Relaxed structures from a DFT study of Sb on B's site at the coherent twin boundary on (111) in BN (F-43m)

They can include metastable forms and reference structures, such as a clean host or a free molecule. Learned potentials proposed many of the starting structures, and made any amorphous part.

A guest at one site (B191N192Sb), relaxed in r2SCAN:
384
Lattice="7.6573 -4.4209 0 0 8.8419 0 0 0 33.382" pbc="T T T"
N 6.379 -2.21 1.524
N 0.001 0.001 1.521
N 2.552 -0.001 1.524
N 5.102 0.001 1.521
N 7.655 0 1.524
N 1.276 2.21 1.524
N 3.828 2.21 1.524
N 6.382 2.211 1.524
N 2.552 4.418 1.521
N 5.106 4.421 1.524
N 1.276 6.629 1.524
N 3.828 6.629 1.524
B 7.656 -2.946 2.043
B 3.827 -0.739 2.043
B 6.376 -0.735 2.042
B 2.552 1.473 2.047
B 5.105 1.475 2.043
B 1.274 3.683 2.043
B 3.83 3.683 2.043
B 6.385 3.686 2.042
B -0.001 5.894 2.045
B 2.552 5.888 2.042
B 5.104 5.894 2.045
B 1.277 8.103 2.043
N 7.654 -2.944 3.602
N 3.826 -0.742 3.602
N 6.371 -0.732 3.6
N 2.552 1.473 3.611
N 5.107 1.477 3.602
N 1.27 3.684 3.602
N 3.833 3.684 3.602
N 6.39 3.689 3.6
N -0.001 5.894 3.609
N 2.552 5.883 3.6
N 5.104 5.894 3.609
N 1.278 8.1 3.602
B 6.385 -3.68 4.126
B 5.098 -1.473 4.126
B 7.641 -1.465 4.116
B 1.268 0.732 4.122
B 3.836 0.732 4.122
B 6.376 0.741 4.126
B 2.552 2.956 4.122
B 5.12 2.956 4.115
B 1.274 5.151 4.126
B 3.83 5.151 4.126
B 2.552 7.35 4.116
B 0.006 7.369 4.126
N 6.386 -3.674 5.695
N 5.093 -1.475 5.695
N 7.622 -1.454 5.664
N 1.255 0.725 5.682
N 3.848 0.725 5.682
N 6.375 0.747 5.695
N 2.552 2.97 5.682
N 5.139 2.967 5.664
N 1.269 5.147 5.695
N 3.835 5.147 5.695
N 2.552 7.328 5.664
N 0.011 7.367 5.695
B 6.357 -2.2 6.212
B 0.003 0.001 6.214
B 2.552 -0.045 6.189
B 5.101 0.001 6.214
B 7.636 0.014 6.212
B 1.236 2.233 6.189
B 3.868 2.233 6.189
B 6.404 2.221 6.212
B 2.552 4.416 6.214
B 5.125 4.435 6.212
B 1.274 6.605 6.212
B 3.83 6.605 6.212
N 6.299 -2.187 7.795
N 2.552 -0.431 7.786
N 0.027 0.015 7.797
N 5.077 0.015 7.796
N 7.594 0.058 7.795
N 6.462 2.234 7.795
N 0.903 2.425 7.785
N 4.2 2.425 7.785
N 2.552 4.389 7.796
N 5.166 4.479 7.795
N 1.256 6.548 7.795
N 3.848 6.547 7.795
Sb 2.552 1.472 8.044
B 7.537 -2.898 8.339
B 3.845 -0.867 8.339
B 6.344 -0.717 8.32
B 5.224 1.523 8.339
B 6.417 3.704 8.32
B 1.172 3.762 8.339
B 3.932 3.762 8.339
B -0.001 5.894 8.316
B 2.552 5.852 8.32
B 5.104 5.894 8.316
B 1.259 7.975 8.339
N 7.639 -2.944 9.921
N 3.833 -0.755 9.921
N 6.374 -0.734 9.911
N 5.122 1.477 9.921
N 1.263 3.696 9.921
N 3.841 3.696 9.921
N 6.387 3.687 9.911
N -0.001 5.894 9.918
N 2.552 5.886 9.911
N 5.104 5.894 9.918
N 1.271 8.087 9.921
N 2.552 1.473 10.051
B 6.369 -2.206 10.445
B 5.108 -0.003 10.439
B 7.647 0.007 10.445
B 6.392 2.215 10.445
B 2.552 4.425 10.439
B 5.114 4.427 10.445
B 7.653 4.418 10.439
B 1.274 6.619 10.446
B 3.829 6.618 10.446
B 2.552 -0.029 10.47
B 1.251 2.224 10.47
B 3.853 2.224 10.47
N 6.376 -2.207 12.008
N 0.001 0 12.004
N 2.552 -0.015 12.02
N 5.103 0 12.004
N 7.651 0.001 12.008
N 1.264 2.217 12.02
N 3.84 2.217 12.02
N 6.385 2.214 12.008
N 2.552 4.419 12.004
N 5.11 4.422 12.008
N 1.277 6.625 12.008
N 3.827 6.625 12.008
B 6.381 -3.683 12.527
B 5.102 -1.475 12.527
B 7.649 -1.47 12.535
B 1.272 0.734 12.531
B 3.832 0.734 12.531
B 6.38 0.738 12.527
B 2.552 2.951 12.531
B 5.112 2.951 12.535
B 1.274 5.155 12.527
B 3.83 5.155 12.527
B 0.002 7.367 12.527
B 2.552 7.358 12.535
N 6.382 -3.684 14.088
N 5.103 -1.474 14.088
N 7.653 -1.472 14.092
N 1.275 0.736 14.09
N 3.829 0.736 14.09
N 6.379 0.737 14.088
N 2.552 2.947 14.09
N 5.108 2.949 14.092
N 1.275 5.156 14.088
N 3.828 5.156 14.088
N 0.001 7.368 14.088
N 2.552 7.364 14.092
B 7.656 -2.947 14.61
B 3.828 -0.739 14.61
B 6.379 -0.736 14.61
B 2.552 1.473 14.609
B 5.105 1.474 14.61
B 1.274 3.684 14.61
B 3.829 3.684 14.61
B 6.382 3.685 14.61
B -0.001 5.894 14.608
B 2.552 5.892 14.61
B 5.104 5.894 14.608
B 1.276 8.103 14.61
N 3.828 -0.738 16.17
N 6.379 -0.737 16.17
N -0.001 1.473 16.17
N 2.552 1.473 16.169
N 5.104 1.473 16.17
N 1.275 3.683 16.17
N 3.828 3.683 16.17
N 6.382 3.684 16.17
N -0.001 5.894 16.169
N 2.552 5.893 16.17
N 5.104 5.894 16.169
N 1.276 8.104 16.17
B 6.38 -2.211 16.689
B 0 0 16.69
B 2.552 -0.001 16.69
B 5.104 0 16.69
B 7.656 -0.001 16.689
B 1.276 2.21 16.69
B 3.828 2.21 16.69
B 6.381 2.21 16.689
B 2.552 4.42 16.69
B 5.105 4.42 16.689
B 1.276 6.63 16.689
B 3.828 6.63 16.689
N 6.38 -2.211 18.249
N 0 -0.001 18.249
N 2.552 -0.001 18.249
N 5.104 -0.001 18.249
N 1.276 2.21 18.249
N 3.828 2.21 18.249
N 6.381 2.21 18.249
N -0.001 4.42 18.249
N 2.552 4.42 18.249
N 5.104 4.42 18.249
N 1.276 6.631 18.249
N 3.828 6.631 18.249
B 5.104 -1.474 18.769
B 1.276 0.736 18.769
B 3.828 0.736 18.769
B 6.38 0.736 18.769
B -0.001 2.947 18.769
B 2.552 2.947 18.769
B 5.104 2.947 18.769
B 1.276 5.157 18.769
B 3.828 5.157 18.769
B 6.381 5.157 18.769
B -0.001 7.368 18.769
B 2.552 7.368 18.769
N 5.104 -1.474 20.329
N 1.276 0.736 20.329
N 3.828 0.736 20.329
N 6.38 0.736 20.329
N -0.001 2.947 20.329
N 2.552 2.947 20.329
N 5.104 2.947 20.329
N 1.276 5.157 20.329
N 3.828 5.157 20.329
N 6.38 5.157 20.329
N -0.001 7.368 20.329
N 2.552 7.368 20.329
B 3.828 -0.738 20.849
B 6.38 -0.737 20.849
B -0.001 1.473 20.849
B 2.552 1.473 20.849
B 5.104 1.473 20.849
B 1.276 3.683 20.849
B 3.828 3.683 20.849
B 6.38 3.683 20.849
B -0.001 5.894 20.849
B 2.552 5.894 20.849
B 5.104 5.894 20.849
B 1.276 8.104 20.849
N 3.828 -0.738 22.409
N 6.38 -0.738 22.409
N -0.001 1.473 22.409
N 2.552 1.473 22.409
N 5.104 1.473 22.409
N 1.276 3.683 22.409
N 3.828 3.683 22.409
N 6.38 3.683 22.409
N -0.001 5.894 22.409
N 2.552 5.894 22.409
N 5.104 5.894 22.409
N 1.276 8.104 22.409
B 6.38 -2.211 22.929
B 2.552 -0.001 22.929
B 5.104 -0.001 22.929
B 1.276 2.21 22.929
B 3.828 2.21 22.929
B 6.38 2.21 22.929
B -0.001 4.42 22.929
B 2.552 4.42 22.929
B 5.104 4.42 22.929
B 1.276 6.631 22.929
B 3.828 6.631 22.929
B -0.001 8.841 22.929
N 6.38 -2.211 24.488
N 2.552 -0.001 24.488
N 5.104 -0.001 24.488
N 1.276 2.21 24.488
N 3.828 2.21 24.488
N 6.38 2.21 24.488
N -0.001 4.42 24.488
N 2.552 4.42 24.488
N 5.104 4.42 24.488
N 1.276 6.631 24.488
N 3.828 6.631 24.488
N -0.001 8.841 24.488
B 5.104 -1.474 25.012
B 1.276 0.736 25.012
B 3.828 0.736 25.012
B 6.38 0.736 25.012
B -0.001 2.947 25.012
B 2.552 2.947 25.012
B 5.104 2.947 25.012
B 1.276 5.157 25.012
B 3.828 5.157 25.012
B 6.38 5.157 25.012
B -0.001 7.368 25.012
B 2.552 7.368 25.012
N 5.104 -1.474 26.584
N 1.276 0.736 26.584
N 3.828 0.736 26.584
N 6.38 0.736 26.584
N -0.001 2.947 26.584
N 2.552 2.947 26.584
N 5.104 2.947 26.584
N 1.276 5.157 26.584
N 3.828 5.157 26.584
N 6.38 5.157 26.584
N -0.001 7.368 26.584
N 2.552 7.368 26.584
B 6.38 -2.211 27.107
B 2.552 -0.001 27.107
B 5.104 -0.001 27.107
B 1.276 2.21 27.107
B 3.828 2.21 27.107
B 6.38 2.21 27.107
B -0.001 4.42 27.107
B 2.552 4.42 27.107
B 5.104 4.42 27.107
B 1.276 6.631 27.107
B 3.828 6.631 27.107
B -0.001 8.841 27.107
N 6.38 -2.211 28.666
N 2.552 -0.001 28.666
N 5.104 -0.001 28.666
N 1.276 2.21 28.666
N 3.828 2.21 28.666
N 6.38 2.21 28.666
N -0.001 4.42 28.666
N 2.552 4.42 28.666
N 5.104 4.42 28.666
N 1.276 6.631 28.666
N 3.828 6.631 28.666
N -0.001 8.841 28.666
B 3.828 -0.738 29.186
B 6.38 -0.738 29.186
B -0.001 1.473 29.186
B 2.552 1.473 29.186
B 5.104 1.473 29.186
B 1.276 3.683 29.186
B 3.828 3.683 29.186
B 6.38 3.683 29.186
B -0.001 5.894 29.186
B 2.552 5.894 29.186
B 5.104 5.894 29.186
B 1.276 8.104 29.186
N 3.828 -0.738 30.746
N 6.38 -0.737 30.746
N -0.001 1.473 30.746
N 2.552 1.473 30.745
N 5.104 1.473 30.746
N 1.275 3.683 30.746
N 3.828 3.683 30.746
N 6.38 3.683 30.746
N -0.001 5.894 30.746
N 2.552 5.894 30.746
N 5.104 5.894 30.746
N 1.276 8.104 30.746
B 5.104 -1.474 31.266
B 1.276 0.736 31.266
B 3.828 0.736 31.266
B 6.38 0.736 31.266
B -0.001 2.947 31.266
B 2.552 2.946 31.266
B 5.104 2.947 31.266
B 1.275 5.157 31.266
B 3.828 5.157 31.266
B 6.38 5.157 31.266
B -0.001 7.368 31.266
B 2.552 7.367 31.266
N 6.381 -3.684 32.825
N 5.104 -1.474 32.825
N 7.656 -1.474 32.826
N 1.276 0.736 32.825
N 3.828 0.736 32.825
N 6.38 0.736 32.825
N 2.552 2.946 32.825
N 5.104 2.947 32.826
N 1.275 5.157 32.825
N 3.828 5.157 32.825
N 0 7.368 32.825
N 2.552 7.367 32.826
B 6.38 -2.211 33.346
B 0 0 33.345
B 2.552 0 33.346
B 5.103 0 33.345
B 7.656 0 33.346
B 1.276 2.21 33.346
B 3.828 2.21 33.346
B 6.381 2.21 33.346
B 2.552 4.419 33.345
B 5.105 4.421 33.346
B 1.276 6.63 33.346
B 3.828 6.63 33.346

A guest at one site (B191N192Sb), relaxed in r2SCAN:
384
Lattice="7.6573 -4.4209 0 0 8.8419 0 0 0 33.382" pbc="T T T"
N 6.374 -2.209 1.52
N 2.545 0.003 1.521
N 5.097 0.002 1.52
N 7.65 0.003 1.521
N 1.269 2.213 1.521
N 3.821 2.213 1.521
N 6.374 2.213 1.521
N 2.545 4.424 1.52
N 5.099 4.424 1.52
N 7.65 4.424 1.522
N 1.269 6.635 1.521
N 3.822 6.634 1.521
B 7.65 -2.945 2.041
B 3.82 -0.734 2.039
B 6.373 -0.735 2.038
B 2.544 1.476 2.04
B 5.097 1.476 2.039
B 7.65 1.477 2.04
B 1.269 3.688 2.039
B 3.822 3.688 2.038
B 6.374 3.687 2.041
B 2.544 5.898 2.039
B 5.098 5.897 2.039
B 1.268 8.108 2.041
N 7.649 -2.944 3.601
N 3.818 -0.732 3.597
N 6.372 -0.735 3.594
N 2.543 1.478 3.6
N 5.096 1.476 3.597
N 7.648 1.477 3.6
N 1.268 3.689 3.597
N 3.821 3.689 3.594
N 6.373 3.688 3.601
N 2.542 5.9 3.597
N 5.096 5.898 3.598
N 1.267 8.109 3.601
B 5.092 -1.469 4.113
B 7.649 -1.469 4.116
B 1.266 0.74 4.122
B 3.819 0.742 4.117
B 6.371 0.736 4.113
B 2.547 2.954 4.113
B 5.095 2.95 4.116
B 7.648 2.953 4.122
B 1.266 5.162 4.117
B 3.817 5.164 4.113
B 6.373 5.161 4.12
B 2.542 7.373 4.118
N 5.087 -1.467 5.669
N 7.649 -1.467 5.672
N 1.266 0.742 5.685
N 3.818 0.743 5.677
N 6.369 0.731 5.668
N 5.093 2.949 5.672
N 2.551 2.959 5.668
N 7.647 2.951 5.685
N 1.265 5.161 5.677
N 3.813 5.167 5.669
N 6.369 5.163 5.682
N 2.541 7.374 5.68
B 6.36 -2.198 6.185
B 2.545 0.007 6.197
B 5.09 0.002 6.193
B 7.646 0.002 6.197
B 1.282 2.226 6.182
B 3.82 2.217 6.197
B 6.369 2.196 6.182
B 2.543 4.431 6.193
B 5.082 4.43 6.186
B 7.643 4.428 6.217
B 1.265 6.632 6.197
B 3.815 6.638 6.196
N 6.351 -2.181 7.728
N 1.299 2.245 7.719
N 6.361 2.171 7.72
N 5.064 4.43 7.728
N 2.552 0.006 7.757
N 5.085 0 7.759
N 7.647 0.006 7.768
N 3.817 2.215 7.768
N 2.541 4.436 7.759
N 7.64 4.43 7.805
N 1.269 6.627 7.757
N 3.816 6.638 7.766
B 0.005 1.601 8.229
B 6.272 3.614 8.229
B 3.824 -0.738 8.295
B 6.36 -0.714 8.291
B 2.543 1.481 8.282
B 5.077 1.455 8.289
B 7.645 1.476 8.282
B 1.278 3.715 8.289
B 3.797 3.689 8.292
B 2.55 5.897 8.295
B 5.095 5.899 8.276
B 1.3 8.09 8.264
N 0.044 1.908 9.675
N 6.026 3.427 9.675
N 1.44 8.009 9.817
N 3.843 -0.749 9.89
N 6.341 -0.672 9.886
N 5.039 1.405 9.889
N 2.532 1.478 9.874
N 7.642 1.487 9.874
N 3.752 3.684 9.886
N 1.302 3.773 9.889
N 2.569 5.886 9.89
N 5.104 5.894 9.858
B 6.37 -2.126 10.384
B 2.597 -0.007 10.416
B 5.079 -0.009 10.423
B 7.65 0.029 10.413
B 6.295 2.128 10.377
B 3.799 2.2 10.413
B 1.303 2.324 10.377
B 2.546 4.446 10.423
B 5.025 4.386 10.384
B 1.304 6.595 10.416
B 3.835 6.627 10.411
Sb 7.487 4.518 10.476
N 6.398 -2.207 11.994
N 2.568 -0.008 12.004
N 5.108 -0.005 12
N 1.272 2.206 11.987
N 3.825 2.203 11.988
N 6.381 2.214 11.987
N 0.004 4.426 11.988
N 2.557 4.419 12
N 5.109 4.402 11.994
N 1.289 6.62 12.004
N 3.843 6.622 11.989
N 0.089 8.789 12.435
B 5.115 -1.478 12.523
B 3.841 0.732 12.525
B 6.386 0.733 12.518
B 0.006 2.948 12.518
B 2.557 2.943 12.518
B 5.106 2.94 12.518
B 1.285 5.148 12.525
B 3.836 5.149 12.523
B 2.568 7.358 12.523
B 1.329 0.73 12.64
B 6.388 5.152 12.606
B 0.031 7.324 12.64
N 5.112 -1.481 14.093
N 3.844 0.734 14.096
N 6.39 0.725 14.092
N 0.011 2.941 14.092
N 2.566 2.943 14.092
N 5.115 2.939 14.092
N 1.285 5.144 14.096
N 3.838 5.153 14.093
N 6.368 5.164 14.15
N 2.563 7.361 14.094
N 1.331 0.757 14.174
N 0.009 7.308 14.174
B 3.84 -0.742 14.615
B 6.389 -0.746 14.612
B 0.016 1.477 14.646
B 5.118 1.465 14.614
B 1.289 3.675 14.614
B 3.84 3.68 14.612
B 6.385 3.666 14.646
B 2.561 5.885 14.615
B 5.104 5.893 14.638
B 2.584 1.48 14.652
B 0.008 5.862 14.652
B 1.296 8.092 14.652
N 3.838 -0.742 16.181
N 6.39 -0.746 16.18
N 0.011 1.471 16.197
N 2.577 1.475 16.203
N 5.118 1.467 16.182
N 1.288 3.674 16.182
N 3.84 3.679 16.18
N 6.388 3.674 16.197
N 0.01 5.87 16.203
N 2.561 5.887 16.181
N 5.106 5.892 16.194
N 1.291 8.095 16.2
B 6.387 -2.215 16.708
B 2.568 -0.005 16.712
B 5.115 -0.007 16.7
B 1.291 2.206 16.711
B 3.845 2.207 16.71
B 6.391 2.198 16.711
B 0.01 4.406 16.71
B 2.563 4.413 16.7
B 5.111 4.416 16.708
B 1.287 6.618 16.712
B 3.835 6.626 16.706
B 0.01 8.835 16.711
N 6.388 -2.216 18.267
N 2.564 -0.006 18.269
N 5.114 -0.007 18.263
N 1.287 2.205 18.269
N 3.842 2.207 18.269
N 6.39 2.202 18.269
N 0.009 4.409 18.269
N 2.561 4.414 18.263
N 5.112 4.415 18.267
N 1.285 6.623 18.269
N 3.835 6.627 18.266
N 0.009 8.835 18.268
B 5.112 -1.479 18.784
B 1.286 0.731 18.786
B 3.839 0.732 18.785
B 6.389 0.728 18.785
B 0.008 2.94 18.787
B 2.563 2.942 18.785
B 5.114 2.942 18.787
B 1.285 5.149 18.785
B 3.836 5.152 18.784
B 6.388 5.152 18.785
B 0.008 7.361 18.786
B 2.561 7.362 18.787
N 5.111 -1.479 20.343
N 1.284 0.731 20.344
N 3.837 0.732 20.344
N 6.388 0.73 20.344
N 0.007 2.941 20.345
N 2.56 2.942 20.344
N 5.113 2.942 20.345
N 1.283 5.151 20.344
N 3.835 5.153 20.343
N 6.388 5.152 20.344
N 0.007 7.362 20.344
N 2.559 7.363 20.345
B 3.835 -0.742 20.863
B 6.387 -0.742 20.863
B 0.006 1.468 20.863
B 2.559 1.469 20.862
B 5.112 1.468 20.863
B 1.283 3.678 20.863
B 3.835 3.679 20.863
B 6.388 3.679 20.863
B 0.007 5.889 20.862
B 2.559 5.889 20.863
B 5.111 5.89 20.862
B 1.283 8.1 20.863
N 3.834 -0.741 22.421
N 6.386 -0.741 22.421
N 0.005 1.469 22.422
N 2.558 1.469 22.421
N 5.11 1.469 22.422
N 1.281 3.68 22.422
N 3.834 3.68 22.421
N 6.386 3.68 22.422
N 0.005 5.89 22.421
N 2.557 5.89 22.421
N 5.11 5.89 22.421
N 1.281 8.101 22.422
B 6.385 -2.215 22.94
B 2.557 -0.004 22.94
B 5.109 -0.004 22.94
B 1.281 2.206 22.94
B 3.833 2.206 22.94
B 6.386 2.206 22.94
B 0.004 4.417 22.94
B 2.557 4.417 22.94
B 5.109 4.417 22.94
B 1.281 6.627 22.94
B 3.833 6.627 22.94
B 0.005 8.838 22.94
N 6.384 -2.214 24.498
N 2.555 -0.003 24.498
N 5.108 -0.003 24.498
N 1.279 2.207 24.498
N 3.832 2.207 24.498
N 6.384 2.207 24.498
N 0.003 4.418 24.498
N 2.555 4.418 24.498
N 5.108 4.418 24.498
N 1.279 6.628 24.498
N 3.832 6.628 24.498
N 0.003 8.839 24.498
B 5.107 -1.477 25.021
B 1.279 0.734 25.021
B 3.831 0.734 25.021
B 6.384 0.734 25.021
B 0.003 2.944 25.021
B 2.555 2.944 25.021
B 5.107 2.944 25.021
B 1.279 5.155 25.021
B 3.831 5.155 25.021
B 6.384 5.155 25.021
B 0.003 7.365 25.021
B 2.555 7.365 25.021
N 5.106 -1.476 26.592
N 1.277 0.735 26.592
N 3.829 0.735 26.592
N 6.382 0.735 26.592
N 0.001 2.945 26.592
N 2.553 2.945 26.592
N 5.106 2.945 26.592
N 1.277 5.156 26.592
N 3.83 5.156 26.592
N 6.382 5.156 26.592
N 0.001 7.366 26.592
N 2.553 7.366 26.592
B 6.381 -2.212 27.114
B 2.553 -0.002 27.114
B 5.105 -0.002 27.114
B 1.277 2.209 27.114
B 3.829 2.209 27.114
B 6.381 2.209 27.114
B 0 4.419 27.114
B 2.553 4.419 27.114
B 5.105 4.419 27.114
B 1.277 6.63 27.114
B 3.829 6.63 27.113
B 0 8.84 27.114
N 6.38 -2.211 28.671
N 2.551 -0.001 28.671
N 5.104 -0.001 28.671
N 7.656 -0.001 28.671
N 1.275 2.21 28.671
N 3.827 2.21 28.671
N 6.38 2.21 28.671
N 2.551 4.42 28.671
N 5.104 4.42 28.671
N 7.656 4.42 28.671
N 1.275 6.631 28.671
N 3.828 6.631 28.671
B 7.656 -2.948 29.19
B 3.827 -0.737 29.19
B 6.379 -0.737 29.19
B 2.551 1.473 29.19
B 5.103 1.473 29.19
B 7.656 1.473 29.19
B 1.275 3.684 29.19
B 3.827 3.684 29.19
B 6.379 3.684 29.19
B 2.551 5.894 29.19
B 5.103 5.894 29.19
B 1.275 8.105 29.19
N 7.654 -2.947 30.748
N 3.825 -0.736 30.748
N 6.378 -0.736 30.748
N 2.549 1.474 30.748
N 5.102 1.474 30.748
N 7.654 1.474 30.748
N 1.273 3.685 30.748
N 3.826 3.684 30.748
N 6.378 3.684 30.748
N 2.549 5.895 30.748
N 5.102 5.895 30.748
N 1.273 8.105 30.749
B 5.101 -1.473 31.267
B 7.654 -1.473 31.267
B 1.273 0.737 31.267
B 3.825 0.737 31.267
B 6.377 0.738 31.267
B 2.549 2.948 31.267
B 5.101 2.948 31.267
B 7.654 2.948 31.267
B 1.273 5.159 31.267
B 3.825 5.158 31.267
B 6.378 5.158 31.267
B 2.549 7.369 31.267
N 5.1 -1.472 32.826
N 7.652 -1.472 32.826
N 1.271 0.738 32.826
N 3.823 0.738 32.826
N 6.376 0.738 32.826
N 2.547 2.949 32.826
N 5.1 2.949 32.826
N 7.652 2.949 32.826
N 1.271 5.16 32.826
N 3.824 5.159 32.826
N 6.376 5.159 32.825
N 2.547 7.37 32.826
B 6.376 -2.209 33.344
B 2.547 0.002 33.344
B 5.099 0.002 33.344
B 7.652 0.002 33.344
B 1.271 2.212 33.344
B 3.823 2.212 33.344
B 6.375 2.212 33.344
B 2.547 4.423 33.344
B 5.1 4.423 33.344
B 7.652 4.423 33.345
B 1.27 6.633 33.344
B 3.823 6.633 33.344
